Relaxed point defects in ThYBe2Si2 (P-3m1)

Each is one defect in a periodic cell, named by the atoms that it adds and removes. Nearby atoms may have rearranged, and its site needn't be the most stable one. Unless it was free, the lattice is the bulk crystal's, which may come from another functional.

One Y vacancy (Be18Si18Th9Y8), relaxed in r2SCAN:
53
Lattice="5.8576 -3.3819 -8.3246 0 6.7638 -8.3246 5.8576 3.3819 8.3246" pbc="T T T"
Th 5.858 3.382 -16.629
Si 5.858 -1.126 -10.487
Si 3.891 2.246 -10.454
Si 7.825 2.246 -10.454
Si 1.954 5.636 -10.487
Si 9.761 5.636 -10.487
Si 5.858 5.653 -10.454
Be 5.858 1.131 -10.431
Be 3.908 4.507 -10.431
Be 7.807 4.507 -10.431
Th 5.858 3.382 -8.345
Be 5.858 -1.131 -6.218
Si 5.858 1.126 -6.162
Be 3.907 2.256 -6.185
Be 7.808 2.256 -6.185
Si 3.904 4.51 -6.162
Si 7.811 4.51 -6.162
Be 1.949 5.638 -6.218
Be 5.858 5.634 -6.185
Be 9.766 5.638 -6.218
Y 3.899 0.01 -4.162
Y 7.816 0.01 -4.162
Y 1.958 3.372 -4.162
Y 5.858 3.382 -4.167
Y 9.757 3.372 -4.162
Y 3.917 6.764 -4.162
Y 7.799 6.764 -4.162
Si 3.905 2.255 -2.161
Si 7.81 2.255 -2.161
Si 5.858 5.636 -2.161
Be 1.951 1.126 -2.139
Be 5.858 1.124 -2.118
Be 9.765 1.126 -2.139
Be 3.902 4.511 -2.118
Be 7.813 4.511 -2.118
Be 5.858 7.893 -2.139
Th 3.907 0.004 0
Th 7.808 0.004 0
Th 1.957 3.382 0
Th 5.858 3.382 0
Th 9.758 3.382 0
Th 3.907 6.76 0
Th 7.808 6.76 0
Si 1.967 1.136 2.13
Si 9.748 1.136 2.13
Be 3.902 2.253 2.118
Be 7.813 2.253 2.118
Be 5.858 5.64 2.118
Si 5.858 7.874 2.13
Si 5.858 1.128 2.161
Si 3.905 4.509 2.161
Si 7.81 4.509 2.161
Y 5.858 3.382 4.167

One Th vacancy (Be18Si18Th8Y9), relaxed in r2SCAN:
53
Lattice="5.8576 -3.3819 -8.3246 0 6.7638 -8.3246 5.8576 3.3819 8.3246" pbc="T T T"
Y 5.858 3.382 -12.497
Si 5.858 -1.126 -10.486
Be 5.858 1.119 -10.455
Si 3.908 2.256 -10.475
Si 7.807 2.256 -10.475
Be 3.898 4.513 -10.455
Be 7.817 4.513 -10.455
Si 1.954 5.636 -10.486
Si 5.858 5.633 -10.475
Si 9.761 5.636 -10.486
Th 3.907 -0.003 -8.325
Th 1.951 3.385 -8.325
Th 5.858 3.382 -8.319
Si 5.858 1.117 -6.172
Be 3.9 2.252 -6.236
Be 7.815 2.252 -6.236
Si 3.897 4.514 -6.172
Si 7.819 4.514 -6.172
Be 5.858 5.642 -6.236
Be 5.858 -1.14 -6.137
Be 1.942 5.643 -6.137
Be 9.774 5.643 -6.137
Y 3.898 -0.013 -4.162
Y 7.817 -0.013 -4.162
Y 1.938 3.382 -4.162
Y 5.858 3.382 -4.162
Y 9.777 3.382 -4.162
Y 3.898 6.776 -4.162
Y 7.817 6.776 -4.162
Be 1.942 1.121 -2.188
Be 9.774 1.121 -2.188
Si 3.897 2.25 -2.153
Si 7.819 2.25 -2.153
Si 5.858 5.646 -2.153
Be 5.858 7.904 -2.188
Be 5.858 1.121 -2.088
Be 3.9 4.512 -2.088
Be 7.815 4.512 -2.088
Th 3.902 0 0
Th 7.814 0 0
Th 1.951 3.379 0
Th 5.858 3.382 -0.006
Th 3.907 6.767 0
Be 3.898 2.251 2.13
Be 7.817 2.251 2.13
Be 5.858 5.644 2.13
Si 1.954 1.128 2.162
Si 5.858 1.131 2.15
Si 9.761 1.128 2.162
Si 3.908 4.507 2.15
Si 7.807 4.507 2.15
Si 5.858 7.89 2.162
Y 5.858 3.382 4.172

One Be vacancy (Be17Si18Th9Y9), relaxed in r2SCAN:
53
Lattice="5.8576 -3.3819 -8.3246 0 6.7638 -8.3246 5.8576 3.3819 8.3246" pbc="T T T"
Th 5.858 3.385 -16.617
Y 5.858 3.383 -12.524
Si 5.858 -1.127 -10.462
Si 3.911 2.251 -10.48
Si 7.805 2.251 -10.48
Be 3.909 4.512 -10.471
Be 7.806 4.512 -10.471
Si 1.952 5.643 -10.48
Si 5.858 5.637 -10.498
Si 9.763 5.643 -10.48
Be 5.858 1.122 -10.447
Th 3.908 -0.002 -8.293
Th 7.808 -0.002 -8.293
Th 5.858 3.379 -8.319
Si 5.858 1.169 -6.18
Be 3.909 2.269 -6.195
Be 7.806 2.269 -6.195
Si 3.899 4.506 -6.17
Si 7.816 4.506 -6.17
Be 1.967 5.633 -6.195
Be 5.858 5.637 -6.189
Be 9.748 5.633 -6.195
Y 3.906 -0.001 -4.199
Y 7.809 -0.001 -4.199
Y 1.947 3.379 -4.161
Y 5.858 3.379 -4.171
Y 9.768 3.379 -4.161
Y 3.902 6.765 -4.171
Y 7.813 6.765 -4.171
Si 3.899 2.252 -2.155
Si 7.816 2.252 -2.155
Si 5.858 5.637 -2.169
Be 1.948 1.13 -2.123
Be 5.858 1.123 -2.147
Be 9.767 1.13 -2.123
Be 3.898 4.505 -2.112
Be 7.818 4.505 -2.112
Be 5.858 7.9 -2.112
Th 3.902 0.002 0.006
Th 7.813 0.002 0.006
Th 5.858 3.382 -0.005
Th 3.905 6.764 -0.005
Th 7.81 6.764 -0.005
Si 1.989 1.106 2.145
Si 9.726 1.106 2.145
Be 3.916 2.244 2.129
Be 7.799 2.244 2.129
Be 5.858 5.637 2.126
Si 5.858 1.134 2.154
Si 3.908 4.511 2.159
Si 7.807 4.511 2.159
Si 5.858 7.887 2.159
Y 5.858 3.388 4.163

One Si vacancy (Be18Si17Th9Y9), relaxed in r2SCAN:
53
Lattice="5.8576 -3.3819 -8.3246 0 6.7638 -8.3246 5.8576 3.3819 8.3246" pbc="T T T"
Y 5.858 3.363 -12.488
Si 5.858 -1.127 -10.475
Be 5.858 1.125 -10.458
Si 3.913 2.252 -10.487
Si 7.802 2.252 -10.487
Si 1.955 5.645 -10.487
Si 9.761 5.645 -10.487
Be 3.827 4.464 -10.429
Be 7.888 4.464 -10.429
Th 3.902 0.002 -8.32
Th 1.95 3.381 -8.316
Th 5.858 3.372 -8.325
Th 0 6.76 -8.32
Be 5.858 -1.127 -6.179
Si 5.858 1.127 -6.16
Be 3.907 2.256 -6.194
Be 7.808 2.256 -6.194
Si 3.906 4.51 -6.167
Si 7.809 4.51 -6.167
Be 1.955 5.637 -6.194
Be 5.858 5.637 -6.22
Be 9.761 5.637 -6.194
Y 3.889 0.009 -4.164
Y 7.826 0.009 -4.164
Y 1.948 3.379 -4.161
Y 5.858 3.38 -4.168
Y 9.767 3.379 -4.161
Y 3.904 6.765 -4.168
Y 7.812 6.765 -4.168
Si 3.899 2.249 -2.162
Si 7.816 2.249 -2.162
Si 5.858 5.637 -2.158
Be 1.951 1.128 -2.133
Be 9.765 1.128 -2.133
Be 5.858 1.217 -2.104
Be 3.906 4.51 -2.14
Be 7.81 4.51 -2.14
Be 5.858 7.89 -2.14
Th 3.897 0.005 0
Th 7.819 0.005 0
Th 1.956 3.384 0.004
Th 5.858 3.385 0.008
Th 3.907 6.763 0.008
Be 3.906 2.252 2.131
Be 7.81 2.252 2.131
Be 5.858 5.637 2.125
Si 1.952 1.128 2.164
Si 5.858 1.126 2.157
Si 9.763 1.128 2.164
Si 3.905 4.509 2.162
Si 7.811 4.509 2.162
Si 5.858 7.892 2.162
Y 5.858 3.387 4.164
